Relaxed structures: Fm-3m NaF(100) on P42/m PdS(101)

6 cells of NaF(100) on 1 of PdS(101), with [011] along [010]; the film is strained by +0.3% and −4.2% in the plane and +0.9% along its normal. The learned potential PET-MAD placed the film on the substrate, for up to three pairs of terminations. DFT then relaxed up to 6 Å on each side of the interface, with the rest of the substrate held and the rest of the film rigid, and the same atoms of each slab alone.

The interface (48 F, 48 Na, 40 Pd and 40 S atoms), relaxed in r2SCAN+rVV10:
176
Lattice="6.4478 0 0 0 9.2379 0 0 0 56" pbc="T T F"
S 1.896 0.77 7.477
S 1.381 5.468 7.514
Pd 1.665 7.708 7.533
Pd 3.033 4.193 8.541
Pd 0.052 1.607 8.561
S 5.175 7.109 9.181
S 4.441 2.472 9.268
Pd 6.396 5.137 9.344
Pd 3.271 0.489 9.375
S 1.225 3.232 9.602
S 2.019 7.823 9.724
Pd 3.462 6.207 10.557
Pd 6.432 8.526 10.606
S 5.219 4.881 11.338
S 4.454 0.266 11.371
Pd 4.763 2.59 11.591
Pd 1.666 2.892 11.878
S 1.25 0.599 12.111
S 1.991 5.206 12.099
Pd 0 6.159 12.886
Pd 3.022 8.502 12.921
S 5.201 2.306 13.871
S 4.464 6.93 13.876
Pd 0 0.355 14.041
Pd 3.224 4.974 14.041
S 1.984 3.019 14.205
S 1.247 7.643 14.21
Pd 3.426 1.447 15.16
Pd 0 3.79 15.195
S 5.201 0.136 15.986
S 4.464 4.76 15.991
Pd 4.787 7.084 16.205
Pd 1.661 7.366 16.494
S 1.984 0.452 16.708
S 1.247 5.075 16.712
Pd 0 1.421 17.504
Pd 3.022 3.765 17.539
S 4.464 2.192 18.494
S 5.201 6.807 18.489
Pd 3.224 0.237 18.658
Pd 0 4.856 18.658
S 1.247 2.905 18.827
S 1.984 7.52 18.822
Pd 3.426 5.947 19.778
Pd 0 8.29 19.812
S 4.464 0.022 20.609
S 5.201 4.637 20.604
Pd 4.787 2.346 20.822
Pd 1.661 2.628 21.111
S 1.247 0.338 21.33
S 1.984 4.952 21.325
Pd 0 5.922 22.121
Pd 3.022 8.265 22.156
S 5.201 2.069 23.106
S 4.464 6.693 23.111
Pd 0 0.118 23.276
Pd 3.224 4.737 23.276
S 1.984 2.782 23.44
S 1.247 7.406 23.445
Pd 3.426 1.21 24.395
Pd 0 3.553 24.43
S 4.462 4.505 25.231
S 5.191 9.12 25.215
Pd 4.766 6.834 25.448
Pd 1.687 7.128 25.714
S 1.976 0.221 25.923
S 1.246 4.829 25.959
Pd 0.008 1.207 26.706
Pd 2.991 3.496 26.769
S 4.439 1.91 27.66
S 5.219 6.476 27.712
Pd 0.064 4.589 27.95
Pd 3.181 9.234 27.891
S 2.004 7.247 28.021
S 1.275 2.61 28.125
Pd 6.396 8.081 28.749
Pd 3.403 5.548 28.773
S 5.089 4.303 29.783
S 4.521 8.925 29.772
Pd 4.819 2.029 29.853
F 5.112 2.066 32.007
Na 0.32 3.675 32.303
F 1.919 5.197 32.331
Na 3.551 6.732 32.35
Na 0.322 0.523 32.372
Na 3.477 0.495 32.396
F 1.906 2.095 32.402
Na 3.493 3.674 32.376
Na 0.278 6.701 32.399
F 1.889 8.226 32.394
F 5.129 5.168 32.576
F 5.163 8.266 32.566
F 0.287 0.575 34.688
F 3.528 0.572 34.688
Na 1.905 2.096 34.692
Na 5.133 2.095 34.727
F 0.288 3.615 34.66
F 3.527 3.612 34.682
Na 1.91 5.171 34.671
F 0.313 6.707 34.744
F 3.505 6.714 34.728
Na 1.905 8.251 34.696
Na 5.131 5.185 34.756
Na 5.136 8.236 34.757
Na 0.299 0.555 37.011
Na 3.519 0.556 37.01
F 1.908 2.095 37.002
F 5.134 2.096 37.006
Na 0.301 3.635 37.002
Na 3.518 3.633 37.009
F 1.91 5.164 37.005
F 5.133 5.17 37.026
Na 0.305 6.711 37.021
Na 3.513 6.712 37.016
F 1.909 8.261 37.012
F 5.133 8.255 37.027
F 0.298 0.555 39.317
F 3.522 0.555 39.317
Na 1.91 2.095 39.317
Na 5.134 2.095 39.317
F 0.298 3.634 39.317
F 3.522 3.634 39.317
Na 1.91 5.174 39.317
Na 5.134 5.174 39.317
F 0.298 6.714 39.317
F 3.522 6.714 39.317
Na 1.91 8.253 39.317
Na 5.134 8.253 39.317
Na 0.298 0.555 41.61
Na 3.522 0.555 41.61
F 1.91 2.095 41.61
F 5.134 2.095 41.61
Na 0.298 3.634 41.61
Na 3.522 3.634 41.61
F 1.91 5.174 41.61
F 5.134 5.174 41.61
Na 0.298 6.714 41.61
Na 3.522 6.714 41.61
F 1.91 8.253 41.61
F 5.134 8.253 41.61
F 0.298 0.555 43.902
F 3.522 0.555 43.902
Na 1.91 2.095 43.902
Na 5.134 2.095 43.902
F 0.298 3.634 43.902
F 3.522 3.634 43.902
Na 1.91 5.174 43.902
Na 5.134 5.174 43.902
F 0.298 6.714 43.902
F 3.522 6.714 43.902
Na 1.91 8.253 43.902
Na 5.134 8.253 43.902
Na 0.303 0.558 46.211
Na 3.527 0.558 46.211
F 1.917 2.099 46.203
F 5.141 2.099 46.203
Na 0.303 3.638 46.211
Na 3.527 3.638 46.211
F 1.917 5.178 46.203
F 5.141 5.178 46.203
Na 0.303 6.717 46.211
Na 3.527 6.717 46.211
F 1.917 8.258 46.203
F 5.141 8.258 46.203
F 0.3 0.553 48.537
F 3.524 0.553 48.537
Na 1.911 2.092 48.497
Na 5.135 2.092 48.497
F 0.3 3.633 48.537
F 3.524 3.633 48.537
Na 1.911 5.172 48.497
Na 5.135 5.172 48.497
F 0.3 6.712 48.537
F 3.524 6.712 48.537
Na 1.911 8.251 48.497
Na 5.135 8.251 48.497

The strained slab of Fm-3m NaF(100) alone (48 F and 48 Na atoms), relaxed in r2SCAN+rVV10:
96
Lattice="6.4478 0 0 0 9.2379 0 0 0 30.24" pbc="T T F"
Na 0.303 0.554 7.072
Na 3.526 0.555 7.07
F 1.914 2.095 7.055
F 5.138 2.094 7.057
Na 0.301 3.634 7.074
Na 3.527 3.634 7.073
F 1.914 5.174 7.057
F 5.138 5.174 7.058
Na 0.303 6.714 7.074
Na 3.526 6.713 7.075
F 1.915 8.253 7.058
F 5.138 8.253 7.056
F 0.301 0.556 9.373
F 3.525 0.556 9.372
Na 1.912 2.096 9.366
Na 5.136 2.095 9.368
F 0.301 3.636 9.373
F 3.525 3.635 9.372
Na 1.912 5.175 9.369
Na 5.136 5.175 9.37
F 0.301 6.715 9.373
F 3.525 6.715 9.374
Na 1.913 8.254 9.373
Na 5.136 8.255 9.368
Na 0.3 0.556 11.678
Na 3.524 0.557 11.676
F 1.912 2.095 11.677
F 5.137 2.097 11.677
Na 0.3 3.635 11.678
Na 3.522 3.635 11.677
F 1.913 5.175 11.678
F 5.136 5.175 11.678
Na 0.3 6.715 11.677
Na 3.525 6.715 11.679
F 1.913 8.254 11.678
F 5.137 8.255 11.677
F 0.301 0.557 13.981
F 3.525 0.557 13.981
Na 1.913 2.097 13.981
Na 5.137 2.097 13.981
F 0.301 3.636 13.981
F 3.525 3.636 13.981
Na 1.913 5.176 13.981
Na 5.137 5.176 13.981
F 0.301 6.716 13.981
F 3.525 6.716 13.981
Na 1.913 8.255 13.981
Na 5.137 8.255 13.981
Na 0.301 0.557 16.274
Na 3.525 0.557 16.274
F 1.913 2.097 16.274
F 5.137 2.097 16.274
Na 0.301 3.636 16.274
Na 3.525 3.636 16.274
F 1.913 5.176 16.274
F 5.137 5.176 16.274
Na 0.301 6.716 16.274
Na 3.525 6.716 16.274
F 1.913 8.255 16.274
F 5.137 8.255 16.274
F 0.301 0.557 18.566
F 3.525 0.557 18.566
Na 1.913 2.097 18.566
Na 5.137 2.097 18.566
F 0.301 3.636 18.566
F 3.525 3.636 18.566
Na 1.913 5.176 18.566
Na 5.137 5.176 18.566
F 0.301 6.716 18.566
F 3.525 6.716 18.566
Na 1.913 8.255 18.566
Na 5.137 8.255 18.566
Na 0.307 0.56 20.875
Na 3.53 0.56 20.875
F 1.92 2.101 20.867
F 5.144 2.101 20.867
Na 0.307 3.64 20.875
Na 3.53 3.64 20.875
F 1.92 5.18 20.867
F 5.144 5.18 20.867
Na 0.307 6.719 20.875
Na 3.53 6.719 20.875
F 1.92 8.259 20.867
F 5.144 8.259 20.867
F 0.303 0.555 23.201
F 3.527 0.555 23.201
Na 1.914 2.094 23.161
Na 5.138 2.094 23.161
F 0.303 3.635 23.201
F 3.527 3.635 23.201
Na 1.914 5.173 23.161
Na 5.138 5.173 23.161
F 0.303 6.714 23.201
F 3.527 6.714 23.201
Na 1.914 8.253 23.161
Na 5.138 8.253 23.161

The interface (48 F, 48 Na, 40 Pd and 40 S atoms), relaxed in r2SCAN+rVV10:
176
Lattice="6.4478 0 0 0 9.2379 0 0 0 56" pbc="T T F"
S 4.444 3.165 6.968
S 1.29 2.701 7.16
Pd 2.683 4.345 7.904
Pd 3.212 1.662 8.288
Pd 6.192 4.043 8.286
S 5.13 0.499 8.956
S 4.391 5.277 9.148
Pd 4.626 7.566 9.401
Pd 1.608 7.619 9.65
S 1.228 5.336 9.681
S 1.868 0.654 9.818
Pd 6.355 1.709 10.533
Pd 2.976 4.091 10.697
S 4.401 2.461 11.575
S 5.215 7.052 11.578
Pd 3.186 0.486 11.743
Pd 6.428 5.062 11.702
S 1.209 3.124 11.912
S 1.985 7.767 11.942
Pd 3.426 6.184 12.85
Pd 0 8.527 12.885
S 4.464 0.26 13.681
S 5.201 4.874 13.676
Pd 4.787 2.583 13.894
Pd 1.661 2.865 14.184
S 1.247 0.575 14.402
S 1.984 5.189 14.397
Pd 0 6.159 15.194
Pd 3.022 8.502 15.228
S 5.201 2.306 16.179
S 4.464 6.93 16.183
Pd 0 0.355 16.348
Pd 3.224 4.974 16.348
S 1.984 3.019 16.512
S 1.247 7.643 16.517
Pd 3.426 1.447 17.467
Pd 0 3.79 17.502
S 5.201 0.136 18.294
S 4.464 4.76 18.298
Pd 4.787 7.084 18.512
Pd 1.661 7.366 18.801
S 1.984 0.452 19.015
S 1.247 5.075 19.02
Pd 0 1.421 19.811
Pd 3.022 3.765 19.846
S 4.464 2.192 20.801
S 5.201 6.807 20.796
Pd 3.224 0.237 20.965
Pd 0 4.856 20.965
S 1.247 2.905 21.134
S 1.984 7.52 21.13
Pd 3.426 5.947 22.085
Pd 0 8.29 22.12
S 4.464 0.022 22.916
S 5.201 4.637 22.911
Pd 4.787 2.346 23.129
Pd 1.661 2.628 23.419
S 1.247 0.338 23.637
S 1.984 4.952 23.632
Pd 0 5.922 24.428
Pd 3.022 8.265 24.463
S 5.16 2.088 25.409
S 4.44 6.659 25.372
Pd 6.418 0.142 25.571
Pd 3.206 4.716 25.592
S 1.969 2.753 25.738
S 1.223 7.442 25.731
Pd 3.389 1.186 26.739
Pd 0.016 3.579 26.661
S 5.13 9.089 27.471
S 4.527 4.536 27.587
Pd 4.713 6.86 27.643
Pd 1.646 7.098 27.939
S 2.049 0.049 28.311
S 1.266 4.828 28.253
Pd 0.031 0.994 28.95
Pd 3.017 3.38 28.986
Pd 6.007 3.776 29.492
S 4.61 2.056 30.074
S 1.283 2.483 30.253
F 2.868 7.616 32.831
F 6.091 7.617 32.828
Na 4.479 2.989 32.899
F 2.869 4.541 32.882
F 6.087 4.545 32.874
Na 1.256 6.073 32.855
Na 4.477 6.077 32.883
Na 1.259 9.166 32.873
Na 4.479 9.174 32.863
F 2.862 1.455 32.959
F 6.102 1.453 32.953
Na 1.256 3.004 33.003
Na 2.871 1.45 35.217
Na 6.088 1.449 35.216
F 1.254 3.002 35.246
F 4.48 3 35.212
Na 2.872 4.539 35.196
Na 6.086 4.539 35.195
F 1.255 6.074 35.174
F 4.479 6.08 35.185
Na 2.866 7.616 35.167
Na 6.093 7.616 35.166
F 1.256 9.147 35.199
F 4.479 9.144 35.195
F 2.868 1.452 37.515
F 6.089 1.451 37.515
Na 1.255 2.995 37.516
Na 4.479 2.995 37.506
F 2.868 4.537 37.507
F 6.09 4.537 37.507
Na 1.255 6.074 37.491
Na 4.479 6.076 37.496
F 2.866 7.611 37.497
F 6.092 7.611 37.497
Na 1.255 9.149 37.499
Na 4.479 9.147 37.499
Na 2.867 1.454 39.808
Na 6.091 1.454 39.808
F 1.255 2.993 39.808
F 4.479 2.993 39.808
Na 2.867 4.533 39.808
Na 6.091 4.533 39.808
F 1.255 6.073 39.808
F 4.479 6.073 39.808
Na 2.867 7.612 39.808
Na 6.091 7.612 39.808
F 1.255 9.152 39.808
F 4.479 9.152 39.808
F 2.867 1.454 42.101
F 6.091 1.454 42.101
Na 1.255 2.993 42.101
Na 4.479 2.993 42.101
F 2.867 4.533 42.101
F 6.091 4.533 42.101
Na 1.255 6.073 42.101
Na 4.479 6.073 42.101
F 2.867 7.612 42.101
F 6.091 7.612 42.101
Na 1.255 9.152 42.101
Na 4.479 9.152 42.101
Na 2.867 1.454 44.393
Na 6.091 1.454 44.393
F 1.255 2.993 44.393
F 4.479 2.993 44.393
Na 2.867 4.533 44.393
Na 6.091 4.533 44.393
F 1.255 6.073 44.393
F 4.479 6.073 44.393
Na 2.867 7.612 44.393
Na 6.091 7.612 44.393
F 1.255 9.152 44.393
F 4.479 9.152 44.393
F 2.874 1.458 46.694
F 6.098 1.458 46.694
Na 1.26 2.997 46.702
Na 4.484 2.997 46.702
F 2.874 4.537 46.694
F 6.098 4.537 46.694
Na 1.26 6.076 46.702
Na 4.484 6.076 46.702
F 2.874 7.617 46.694
F 6.098 7.617 46.694
Na 1.26 9.155 46.702
Na 4.484 9.155 46.702
Na 2.868 1.451 48.988
Na 6.092 1.451 48.988
F 1.257 2.992 49.028
F 4.481 2.992 49.028
Na 2.868 4.53 48.988
Na 6.092 4.53 48.988
F 1.257 6.071 49.028
F 4.481 6.071 49.028
Na 2.868 7.61 48.988
Na 6.092 7.61 48.988
F 1.257 9.15 49.028
F 4.481 9.15 49.028
